Relaxed structures from a DFT study of a free-standing (110) film of 8 cation layers cut from polar orthorhombic (Pca21) Hf0.5Zr0.5O2; polar axis c, Hf and Zr in alternate planes, with 3 NH3 taken up on each face per 37 Å² cell

They can include metastable forms, forms that only their symmetry keeps from distorting, and reference structures, such as a clean host or a free molecule. Many lattices were held, and may come from another functional. Learned potentials proposed many of the starting structures, and made any amorphous part.

A film (18 H, 8 Hf, 6 N, 32 O and 8 Zr atoms), relaxed in r2SCAN+rVV10:
72
Lattice="5.0607 0 0 0 7.2744 0 0 0 33.8" pbc="T T F"
H 3.98 5.105 7.004
N 3.412 5.364 7.805
H 2.69 4.648 7.9
H 1.701 6.948 8.05
H 0.502 3.517 8.061
H 0.055 7.124 8.082
H 1.028 1.163 8.389
N 0.923 0.148 8.518
O 1.182 3.169 8.644
H 3.982 5.27 8.654
H 3.241 1.476 9.529
H 3.611 7.184 9.724
N 3.163 0.7 10.182
O 5.021 5.327 10.369
O 2.425 5.379 10.625
Zr 1.222 3.655 10.656
Hf 1.197 6.999 10.788
O 0.587 1.705 11.134
O 3.084 3.188 11.528
Hf 3.771 5.206 12.133
Zr 3.821 1.463 12.285
O 5.026 6.854 12.506
O 2.507 7.073 12.526
O 0.435 4.035 12.568
O 0.001 1.755 13.984
O 3.019 4.652 13.961
O 2.531 1.92 14.099
Zr 1.256 0.046 14.241
Hf 1.244 3.558 14.376
O 0.554 5.507 14.878
O 3.101 7.033 15.291
Hf 3.78 1.705 15.806
Zr 3.767 5.219 15.922
O 5.035 3.369 16.075
O 0.547 0.639 16.178
O 2.508 3.506 16.191
O 3.077 1.149 17.624
O 5.037 5.556 17.612
O 2.504 5.693 17.727
Zr 1.236 3.843 17.88
Hf 1.249 0.083 17.996
O 0.569 2.029 18.51
O 3.085 3.555 18.922
Hf 3.773 5.504 19.426
Zr 3.786 1.742 19.561
O 5.06 7.142 19.702
O 2.53 0.033 19.819
O 0.488 4.41 19.841
O 2.963 5.025 21.233
O 5.035 1.989 21.277
O 2.493 2.208 21.295
Zr 1.288 0.323 21.516
Hf 1.239 3.855 21.669
O 0.55 5.873 22.271
O 3.114 0.082 22.666
Hf 3.724 2.062 23.014
Zr 3.75 5.406 23.146
O 4.953 3.682 23.177
O 2.488 3.735 23.434
N 0.628 1.086 23.62
H 1.077 1.876 24.079
H 0.707 0.309 24.272
H 1.449 3.793 25.146
O 3.706 5.893 25.157
N 3.449 1.638 25.283
H 3.553 0.624 25.413
H 2.58 1.938 25.719
H 3.025 5.544 25.739
H 4.227 2.113 25.752
H 0.158 4.415 25.903
N 0.88 3.7 25.996
H 1.449 3.959 26.796

A film (18 H, 8 Hf, 6 N, 32 O and 8 Zr atoms), relaxed in r2SCAN+rVV10:
72
Lattice="5.0607 0 0 0 7.2744 0 0 0 33.8" pbc="T T F"
H 3.169 5.044 7.01
H 4.523 4.604 7.827
N 3.798 5.317 7.756
H 1.847 3.518 8.019
H 1.688 7.095 8.016
H 0.052 6.937 8.093
H 0.819 1.154 8.389
N 0.86 0.134 8.516
O 1.267 3.087 8.651
H 3.308 5.266 8.652
H 3.177 1.494 9.531
H 3.645 7.223 9.717
N 3.142 0.706 10.173
O 5.032 5.318 10.393
Zr 1.216 3.653 10.645
O 2.44 5.372 10.562
Hf 1.194 6.993 10.779
O 0.561 1.705 11.098
O 3.064 3.193 11.546
Hf 3.768 5.2 12.119
Zr 3.813 1.459 12.278
O 5.019 6.857 12.5
O 2.499 7.054 12.508
O 0.428 4.028 12.573
O 5.06 1.747 13.974
O 3.019 4.648 13.956
O 2.529 1.908 14.089
Zr 1.252 0.037 14.236
Hf 1.245 3.551 14.369
O 0.555 5.501 14.875
O 3.1 7.027 15.282
Hf 3.779 1.698 15.798
Zr 3.766 5.211 15.914
O 5.035 3.361 16.067
O 0.546 0.632 16.17
O 2.509 3.496 16.185
O 3.077 1.141 17.617
O 5.036 5.55 17.606
O 2.504 5.685 17.719
Zr 1.236 3.836 17.874
Hf 1.249 0.075 17.989
O 0.569 2.021 18.503
O 3.084 3.548 18.916
Hf 3.772 5.497 19.419
Zr 3.785 1.734 19.554
O 5.06 7.135 19.696
O 2.529 0.026 19.812
O 0.487 4.403 19.835
O 2.963 5.019 21.227
O 5.033 1.982 21.27
O 2.492 2.201 21.289
Zr 1.287 0.317 21.51
Hf 1.238 3.849 21.662
O 0.549 5.867 22.266
O 3.113 0.076 22.66
Hf 3.723 2.056 23.008
Zr 3.749 5.4 23.14
O 4.951 3.676 23.17
O 2.486 3.728 23.427
N 0.628 1.081 23.614
H 1.077 1.872 24.072
H 0.708 0.304 24.266
H 1.445 3.791 25.141
O 3.699 5.886 25.151
N 3.449 1.634 25.277
H 3.552 0.619 25.408
H 2.58 1.935 25.713
H 4.227 2.108 25.746
H 3.014 5.543 25.73
H 0.154 4.413 25.897
N 0.877 3.699 25.991
H 1.446 3.961 26.79

A film (18 H, 8 Hf, 6 N, 32 O and 8 Zr atoms), relaxed in r2SCAN+rVV10:
72
Lattice="5.0607 0 0 0 7.2744 0 0 0 33.8" pbc="T T F"
H 3.751 4.947 6.99
H 4.677 3.834 7.76
N 3.784 4.33 7.794
H 1.527 7.014 7.984
H 4.998 0.048 8.168
H 2.185 3.44 8.215
H 1.048 1.261 8.465
N 0.855 0.244 8.555
H 3.855 4.903 8.638
O 1.413 3.049 8.692
H 3.218 1.463 9.533
H 3.659 7.177 9.792
N 3.152 0.689 10.19
O 5.034 5.331 10.385
Zr 1.241 3.657 10.646
O 2.443 5.38 10.613
Hf 1.202 6.997 10.81
O 0.566 1.71 11.124
O 3.076 3.194 11.564
Hf 3.779 5.2 12.147
Zr 3.824 1.468 12.3
O 5.028 6.857 12.521
O 2.507 7.073 12.536
O 0.433 4.034 12.589
O 0.003 1.754 13.997
O 3.02 4.661 13.977
O 2.534 1.923 14.115
Zr 1.26 0.048 14.26
Hf 1.247 3.563 14.387
O 0.557 5.512 14.895
O 3.105 7.039 15.305
Hf 3.782 1.711 15.822
Zr 3.769 5.224 15.937
O 5.038 3.374 16.087
O 0.551 0.645 16.194
O 2.511 3.511 16.208
O 3.08 1.154 17.64
O 5.039 5.563 17.627
O 2.507 5.7 17.742
Zr 1.239 3.851 17.894
Hf 1.252 0.09 18.013
O 0.572 2.037 18.526
O 3.087 3.563 18.938
Hf 3.775 5.512 19.442
Zr 3.788 1.75 19.578
O 0.001 7.15 19.718
O 2.532 0.041 19.836
O 0.49 4.419 19.857
O 2.964 5.034 21.249
O 5.036 1.998 21.293
O 2.494 2.217 21.311
Zr 1.289 0.332 21.533
Hf 1.24 3.864 21.685
O 0.551 5.883 22.289
O 3.115 0.091 22.682
Hf 3.725 2.071 23.03
O 4.952 3.692 23.192
Zr 3.749 5.415 23.162
O 2.487 3.743 23.45
N 0.629 1.097 23.637
H 1.079 1.888 24.093
H 0.708 0.321 24.291
H 1.443 3.808 25.161
O 3.701 5.902 25.173
N 3.448 1.648 25.299
H 3.553 0.633 25.429
H 2.579 1.947 25.734
H 4.225 2.124 25.768
H 3.012 5.562 25.751
H 0.148 4.432 25.911
N 0.871 3.717 26.009
H 1.437 3.978 26.81
